Relaxed crystal structures

CuC3H6S3I (P-1), relaxed in r2SCAN+rVV10:
{"group": "P-1", "cell": {"a": 4.09, "b": 9.828, "c": 10.768, "alpha": 79.69, "beta": 77.7, "gamma": 77.94}, "sites": [["Cu", "2i", 0.234, 0.0608, 0.0812], ["C", "2i", 0.1052, 0.3051, 0.2614], ["C", "2i", 0.1448, 0.7538, 0.4768], ["C", "2i", 0.3496, 0.5516, 0.1715], ["H", "2i", 0.084, 0.2674, 0.5471], ["H", "2i", 0.1804, 0.5864, 0.1019], ["H", "2i", 0.2413, 0.836, 0.4046], ["H", "2i", 0.3395, 0.659, 0.4799], ["H", "2i", 0.4065, 0.6429, 0.2018], ["H", "2i", 0.417, 0.514, 0.8697], ["S", "2i", 0.0522, 0.8246, 0.6263], ["S", "2i", 0.1461, 0.4557, 0.3149], ["S", "2i", 0.2104, 0.2803, 0.1077], ["I", "2i", 0.2434, 0.0923, 0.8272]]}

Cu4S3I (Pmn21), relaxed in r2SCAN+rVV10:
{"group": "Pmn2_1", "cell": {"a": 7.415, "b": 6.475, "c": 6.371}, "sites": [["Cu", "2a", 0, 0.1523, 0], ["Cu", "2a", 0, 0.779, 0.4303], ["Cu", "4b", 0.2166, 0.6443, 0.9218], ["S", "2a", 0, 0.8189, 0.0842], ["S", "4b", 0.246, 0.3374, 0.077], ["I", "2a", 0, 0.1568, 0.5831]]}

CH2 (Pnma), relaxed in r2SCAN+rVV10:
{"group": "Pnma", "cell": {"a": 6.932, "b": 2.544, "c": 4.774}, "sites": [["C", "4c", 0.0434, 0.25, 0.0608], ["H", "4c", 0.0235, 0.25, 0.289], ["H", "4c", 0.1998, 0.25, 0.0257]]}

Cu3SI (P21), relaxed in r2SCAN+rVV10:
{"group": "P2_1", "cell": {"a": 4.039, "b": 4.142, "c": 11.488, "beta": 90.58}, "sites": [["Cu", "2a", 0.03, 0, 0.2608], ["Cu", "2a", 0.1485, 0.1883, 0.0447], ["Cu", "2a", 0.2915, 0.9868, 0.8091], ["S", "2a", 0.3347, 0.4818, 0.8907], ["I", "2a", 0.2586, 0.4997, 0.3703]]}

Cu3SI (Pnma), relaxed in r2SCAN+rVV10:
{"group": "Pnma", "cell": {"a": 6.995, "b": 6.762, "c": 8.139}, "sites": [["Cu", "4c", 0.3248, 0.25, 0.1633], ["Cu", "8d", 0.8718, 0.0651, 0.9027], ["S", "4c", 0.0158, 0.25, 0.1205], ["I", "4c", 0.5351, 0.25, 0.8791]]}

CuC2H4SI (P4/n), relaxed in r2SCAN+rVV10:
{"group": "P4/n", "origin": 2, "cell": {"a": 11.114, "c": 8.095}, "sites": [["Cu", "8g", 0.1366, 0.7265, 0.1103], ["C", "8g", 0.0583, 0.3455, 0.5996], ["C", "8g", 0.0853, 0.1152, 0.7409], ["H", "8g", -0.006, 0.4013, 0.5323], ["H", "8g", 0.047, 0.4632, 0.8116], ["H", "8g", 0.124, 0.3134, 0.5094], ["H", "8g", 0.1425, 0.1637, 0.828], ["S", "8g", 0.0309, 0.7832, 0.3347], ["I", "8g", 0.0206, 0.7636, 0.8365]]}

CuC2H4SI (P-1), relaxed in r2SCAN+rVV10:
{"group": "P-1", "cell": {"a": 4.215, "b": 9.136, "c": 7.53, "alpha": 61.54, "beta": 92.41, "gamma": 79.96}, "sites": [["Cu", "2i", 0.1972, 0.1073, 0.9369], ["I", "2i", 0.323, 0.8478, 0.305], ["S", "2i", 0.223, 0.3338, 0.9793], ["C", "2i", 0.044, 0.3191, 0.2008], ["C", "2i", 0.9554, 0.5253, 0.7754], ["H", "2i", 0.1962, 0.2051, 0.3306], ["H", "2i", 0.0525, 0.5425, 0.6359], ["H", "2i", 0.7992, 0.2974, 0.1903], ["H", "2i", 0.7114, 0.5017, 0.7677]]}

Cu4S3I (P3m1), relaxed in r2SCAN+rVV10:
{"group": "P3m1", "cell": {"a": 3.818, "c": 11.9}, "sites": [["S", "1a", 0, 0, 0], ["S", "1a", 0, 0, 0.1781], ["Cu", "1b", "1/3", "2/3", 0.2248], ["I", "1b", "1/3", "2/3", 0.4475], ["Cu", "1c", "2/3", "1/3", 0.5649], ["S", "1c", "2/3", "1/3", 0.7503], ["Cu", "1b", "1/3", "2/3", 0.7436], ["Cu", "1c", "2/3", "1/3", 0.9466]]}
